Relaxed structures: Pa-3 PdAs2(110) on Fd-3m La2Hf2O7(110)

3 cells of PdAs2(110) on 2 of La2Hf2O7(110), with [1-11] along [001]; the film is strained by +3.1% and +3.1% in the plane and −2.5% along its normal. The learned potential PET-MAD placed the film on the substrate, for up to three pairs of terminations. DFT then relaxed up to 6 Å on each side of the interface, with the rest of the substrate held and the rest of the film rigid, and the same atoms of each slab alone.

The interface (72 As, 40 Hf, 40 La, 140 O and 36 Pd atoms), relaxed in r2SCAN+rVV10:
328
Lattice="0 10.7363 0 -15.1834 0 0 0 0 46.08" pbc="T T F"
O -13.496 8.109 6.88
O -9.279 8.106 6.885
O -5.904 8.109 6.88
O -1.687 8.106 6.885
La -11.394 9.571 7.09
La -3.802 9.571 7.09
Hf -7.594 9.229 7.224
Hf -0.002 9.229 7.224
O -13.708 0.012 7.441
O -9.066 0.011 7.439
O -6.116 0.012 7.441
O -1.474 0.011 7.439
O -11.387 0.723 8.718
O -3.795 0.723 8.718
La -13.259 6.697 8.852
La -9.515 6.697 8.851
La -5.667 6.697 8.852
La -1.923 6.697 8.851
O -11.39 8.301 8.907
O -3.799 8.301 8.907
Hf -13.378 1.203 9.042
Hf -9.396 1.2 9.042
Hf -5.787 1.203 9.042
Hf -1.804 1.2 9.042
O -7.591 2.124 8.972
O 0 2.124 8.972
O -11.387 5.185 8.961
O -3.796 5.185 8.961
O -7.591 5.505 8.989
O 0.001 5.505 8.989
O -15.182 8.545 9.036
O -7.59 8.545 9.036
O -12.928 2.701 10.407
O -9.848 2.703 10.404
O -5.336 2.701 10.407
O -2.256 2.703 10.404
O -13.602 10.7 10.543
O -9.174 10.699 10.546
O -6.011 10.7 10.543
O -1.582 10.699 10.546
La -7.593 4.045 10.707
La -0.002 4.045 10.707
Hf -11.389 4.097 10.732
Hf -3.797 4.097 10.732
La -11.388 9.255 10.948
Hf -7.592 9.323 10.934
La -3.796 9.255 10.948
Hf 0 9.323 10.934
O -12.947 5.364 11.229
O -9.829 5.362 11.231
O -5.355 5.364 11.229
O -2.237 5.362 11.231
O -13.604 8.074 11.22
O -9.17 8.072 11.217
O -6.013 8.074 11.22
O -1.578 8.072 11.217
O -11.387 0 12.753
O -3.796 0 12.753
La -13.285 1.342 12.753
La -9.49 1.342 12.753
La -5.694 1.342 12.753
La -1.898 1.342 12.753
O -7.592 2.684 12.753
O 0 2.684 12.753
O -11.387 3.165 12.753
O -3.796 3.165 12.753
O -7.592 5.849 12.753
O 0 5.849 12.753
Hf -13.285 6.71 12.753
Hf -9.49 6.71 12.753
Hf -5.694 6.71 12.753
Hf -1.898 6.71 12.753
O -11.387 7.572 12.753
O -3.796 7.572 12.753
O -7.592 10.256 12.753
O 0 10.256 12.753
O -12.946 5.368 14.311
O -9.829 5.368 14.311
O -5.354 5.368 14.311
O -2.238 5.368 14.311
O -13.625 8.052 14.311
O -9.15 8.052 14.311
O -6.034 8.052 14.311
O -1.558 8.052 14.311
Hf -11.387 4.026 14.651
La -7.592 4.026 14.651
Hf -3.796 4.026 14.651
La 0 4.026 14.651
La -11.387 9.394 14.651
Hf -7.592 9.394 14.651
La -3.796 9.394 14.651
Hf 0 9.394 14.651
O -13.625 0 14.991
O -9.15 0 14.991
O -6.034 0 14.991
O -1.558 0 14.991
O -12.946 2.684 14.991
O -9.829 2.684 14.991
O -5.354 2.684 14.991
O -2.238 2.684 14.991
O -11.387 0.481 16.549
O -3.796 0.481 16.549
Hf -13.285 1.342 16.549
Hf -9.49 1.342 16.549
Hf -5.694 1.342 16.549
Hf -1.898 1.342 16.549
O -7.592 2.203 16.549
O 0 2.203 16.549
O -11.387 4.887 16.549
O -3.796 4.887 16.549
O -7.592 5.368 16.549
O 0 5.368 16.549
La -13.285 6.71 16.549
La -9.49 6.71 16.549
La -5.694 6.71 16.549
La -1.898 6.71 16.549
O -11.387 8.052 16.549
O -3.796 8.052 16.549
O -7.592 8.533 16.549
O 0 8.533 16.549
O -13.625 0 18.107
O -9.15 0 18.107
O -6.034 0 18.107
O -1.558 0 18.107
O -12.946 2.684 18.107
O -9.829 2.684 18.107
O -5.354 2.684 18.107
O -2.238 2.684 18.107
Hf -11.387 4.026 18.447
La -7.592 4.026 18.447
Hf -3.796 4.026 18.447
La 0 4.026 18.447
La -11.387 9.394 18.447
Hf -7.592 9.394 18.447
La -3.796 9.394 18.447
Hf 0 9.394 18.447
O -12.946 5.368 18.787
O -9.829 5.368 18.787
O -5.354 5.368 18.787
O -2.238 5.368 18.787
O -13.625 8.052 18.787
O -9.15 8.052 18.787
O -6.034 8.052 18.787
O -1.558 8.052 18.787
O -11.392 0.016 20.34
O -3.789 0.013 20.345
La -13.255 1.419 20.335
La -9.509 1.413 20.326
La -5.667 1.414 20.325
La -1.924 1.412 20.336
O -15.181 5.869 20.291
O -7.594 5.865 20.318
Hf -13.302 6.665 20.329
Hf -9.48 6.67 20.334
Hf -5.705 6.669 20.339
Hf -1.88 6.663 20.337
O -11.394 7.565 20.34
O -3.789 7.562 20.348
O -7.595 10.282 20.34
O -7.587 2.718 20.373
O -0.001 2.712 20.387
O -11.412 3.199 20.37
O -3.773 3.171 20.364
O -0.004 10.242 20.372
O -5.347 5.346 21.861
O -2.205 5.327 21.865
O -12.977 5.355 21.896
O -9.843 5.375 21.882
O -13.628 8.029 21.894
O -1.543 8.026 21.913
O -9.164 8.064 21.867
O -6.044 8.067 21.85
La -11.383 9.233 22.122
La -3.813 9.228 22.129
Hf -15.178 9.319 22.202
Hf -7.6 9.341 22.167
La -0.009 3.995 22.443
Hf -11.396 4.102 22.377
La -7.579 4.062 22.396
Hf -3.785 4.095 22.372
O -9.22 0.001 22.518
O -5.979 10.714 22.54
O -9.821 2.74 22.595
O -5.341 2.709 22.621
O -13.551 10.691 22.561
O -1.601 10.679 22.61
O -12.952 2.693 22.665
O -2.227 2.684 22.686
Hf -13.356 1.207 24.049
Hf -9.397 1.29 23.995
Hf -5.772 1.253 24.01
Hf -1.819 1.214 24.077
O -7.579 2.169 24.11
O -3.773 5.136 24.113
O -11.41 5.174 24.126
O -15.179 5.488 24.136
O -7.607 5.513 24.122
O -7.62 8.533 24.058
O -15.17 2.091 24.193
La -13.256 6.673 24.15
La -9.525 6.711 24.211
La -1.938 6.682 24.207
O -11.447 8.299 24.214
O -3.805 8.281 24.186
O -15.109 8.535 24.154
La -5.663 6.684 24.287
O -3.8 0.882 24.479
O -11.375 0.999 24.495
O -9.085 10.676 25.43
O -13.628 10.55 25.547
O -6.127 10.695 25.509
O -1.471 10.677 25.647
Hf -7.565 9.257 25.896
Hf -0.076 9.274 25.979
La -3.951 9.64 26.043
La -11.209 9.76 26.013
O -1.649 8.01 26.209
O -9.323 8.13 26.191
O -5.938 8.072 26.165
O -13.566 7.887 26.62
As -9.396 4.216 27.311
As -3.801 6.055 27.421
As -14.38 0.846 27.945
As -13.241 6.906 28.122
As -0.883 2.987 28.159
As -3.314 3.625 28.256
As -10.688 6.165 28.305
Pd -2.098 8.077 28.304
Pd -14.724 4.962 28.403
Pd -7.282 4.969 28.446
Pd -9.318 8.304 28.386
As -8.179 10.556 28.416
Pd -12.088 1.261 28.599
Pd -4.667 1.51 28.579
As -5.789 10.072 28.587
As -10.181 2.735 29.136
As -0.104 9.647 29.108
As -6.627 2.749 29.303
As -5.234 6.125 29.323
As -11.4 9.699 29.279
As -1.398 6.084 29.492
Pd -0.74 1.284 30.241
As -3.191 0.625 30.277
As -13.35 4.323 30.317
Pd -13.335 8.38 30.254
As -3.253 8.897 30.305
Pd -8.382 1.306 30.382
Pd -10.905 4.867 30.416
As -8.237 7.897 30.444
Pd -5.755 8.427 30.448
As -13.489 1.911 30.477
Pd -3.341 4.789 30.469
As -8.439 5.474 30.497
As -5.289 3.41 31.291
As -0.111 7.051 31.328
As -10.289 10.591 31.282
As -1.431 3.431 31.447
As -11.552 7.067 31.478
As -6.482 10.676 31.469
Pd -12.132 1.222 32.442
Pd -4.535 1.226 32.413
As -8.487 2.689 32.435
Pd -14.659 4.822 32.418
Pd -9.614 8.416 32.45
Pd -1.995 8.416 32.433
As -13.495 9.794 32.361
As -0.625 10.573 32.371
As -10.811 3.41 32.46
Pd -7.08 4.814 32.477
As -3.38 6.266 32.462
As -5.702 6.96 32.482
As -2.607 2.594 33.402
As -12.729 6.172 33.402
As -7.668 9.751 33.402
As -13.998 2.597 33.518
As -8.937 6.176 33.518
As -3.875 9.754 33.518
As -10.873 0.693 34.536
Pd -0.733 1.205 34.522
Pd -8.362 1.252 34.481
As -5.88 1.829 34.476
As -5.812 4.271 34.536
Pd -10.855 4.784 34.522
Pd -3.301 4.83 34.481
As -0.818 5.408 34.476
As -0.751 7.85 34.536
Pd -13.423 8.409 34.481
Pd -5.794 8.363 34.522
As -10.941 8.987 34.476
As -12.775 3.38 35.482
As -7.714 6.959 35.482
As -2.653 10.538 35.482
As -9.05 3.386 35.715
As -3.989 6.964 35.715
As -14.112 10.543 35.715
As -3.133 3.287 36.393
As -13.256 6.865 36.393
As -8.194 10.444 36.393
Pd -4.545 1.215 36.483
Pd -14.667 4.794 36.483
Pd -9.606 8.372 36.483
As -0.792 2.676 36.563
As -10.915 6.255 36.563
As -5.853 9.834 36.563
Pd -12.138 1.201 36.672
Pd -7.077 4.78 36.672
Pd -2.016 8.359 36.672
As -10.153 2.445 37.705
As -6.472 2.502 37.746
As -5.092 6.024 37.705
As -1.411 6.08 37.746
As -0.031 9.603 37.705
As -11.533 9.659 37.746
Pd -8.305 0.927 38.439
Pd -0.661 1.174 38.426
Pd -3.244 4.506 38.439
Pd -10.783 4.753 38.426
Pd -13.366 8.085 38.439
Pd -5.722 8.331 38.426
As -3.071 0.61 38.48
As -13.193 4.188 38.48
As -8.132 7.767 38.48
As -13.536 1.76 38.741
As -8.475 5.338 38.741
As -3.413 8.917 38.741
As -4.524 2.572 39.248
As -14.646 6.151 39.248
As -9.585 9.729 39.248

The strained slab of Pa-3 PdAs2(110) alone (72 As and 36 Pd atoms), relaxed in r2SCAN+rVV10:
108
Lattice="0 10.7363 0 -15.1834 0 0 0 0 25.6" pbc="T T F"
As -14.538 0.697 6.989
As -9.476 4.278 6.966
As -4.434 7.887 7.059
As -3.192 3.246 7.627
As -13.315 6.825 7.622
As -8.296 10.427 7.619
As -0.765 2.703 7.784
As -10.885 6.27 7.789
As -5.873 9.906 7.793
Pd -12.334 1.337 7.896
Pd -4.567 1.281 7.886
Pd -14.672 4.843 7.882
Pd -7.286 4.924 7.9
Pd -9.623 8.423 7.888
Pd -2.208 8.496 7.913
As -10.252 2.609 8.589
As -6.512 2.647 8.621
As -5.186 6.156 8.594
As -1.428 6.22 8.621
As -11.562 9.799 8.617
As -0.118 9.751 8.594
Pd -8.338 1.215 9.647
Pd -3.26 4.785 9.646
Pd -13.38 8.361 9.646
As -3.176 0.718 9.756
As -13.298 4.292 9.763
As -8.237 7.862 9.758
Pd -5.801 8.406 9.845
Pd -0.737 1.248 9.853
As -13.502 1.873 9.903
Pd -10.865 4.825 9.86
As -8.447 5.445 9.91
As -3.385 9.037 9.915
As -5.245 3.4 10.6
As -0.175 6.979 10.604
As -10.304 10.559 10.6
As -1.432 3.483 10.844
As -11.554 7.061 10.846
As -6.499 10.644 10.839
Pd -12.098 1.211 11.829
Pd -4.541 1.243 11.8
As -8.408 2.623 11.766
Pd -14.664 4.822 11.803
Pd -7.04 4.786 11.831
As -3.341 6.199 11.759
As -5.667 6.923 11.841
Pd -9.604 8.4 11.802
Pd -1.973 8.367 11.829
As -13.464 9.777 11.759
As -10.733 3.347 11.856
As -0.604 10.504 11.851
As -2.588 2.577 12.781
As -12.711 6.156 12.781
As -7.65 9.735 12.781
As -13.98 2.581 12.897
As -8.918 6.16 12.897
As -3.857 9.738 12.897
As -10.855 0.676 13.915
Pd -8.344 1.236 13.86
Pd -0.715 1.189 13.901
As -5.861 1.813 13.855
As -5.794 4.255 13.915
Pd -10.837 4.768 13.901
Pd -3.283 4.814 13.86
As -0.8 5.392 13.855
As -0.733 7.834 13.915
Pd -5.776 8.346 13.901
Pd -13.405 8.393 13.86
As -10.923 8.971 13.855
As -12.757 3.364 14.861
As -7.696 6.943 14.861
As -2.635 10.522 14.861
As -9.032 3.369 15.094
As -3.971 6.948 15.094
As -14.094 10.527 15.094
As -3.115 3.271 15.772
As -13.238 6.849 15.772
As -8.176 10.428 15.772
Pd -4.526 1.199 15.861
As -0.774 2.66 15.942
Pd -14.649 4.777 15.861
As -10.896 6.239 15.942
Pd -9.588 8.356 15.861
As -5.835 9.818 15.942
Pd -12.12 1.185 16.051
Pd -7.059 4.764 16.051
Pd -1.998 8.343 16.051
As -10.135 2.429 17.084
As -6.454 2.486 17.125
As -5.074 6.008 17.084
As -1.393 6.064 17.125
As -11.515 9.643 17.125
As -0.013 9.587 17.084
Pd -8.287 0.911 17.818
Pd -0.642 1.158 17.805
Pd -3.225 4.49 17.818
Pd -10.765 4.737 17.805
Pd -13.348 8.069 17.818
Pd -5.704 8.315 17.805
As -3.053 0.594 17.859
As -13.175 4.172 17.859
As -8.114 7.751 17.859
As -13.518 1.744 18.119
As -8.457 5.322 18.119
As -3.395 8.901 18.119
As -4.506 2.556 18.627
As -14.628 6.135 18.627
As -9.567 9.713 18.627
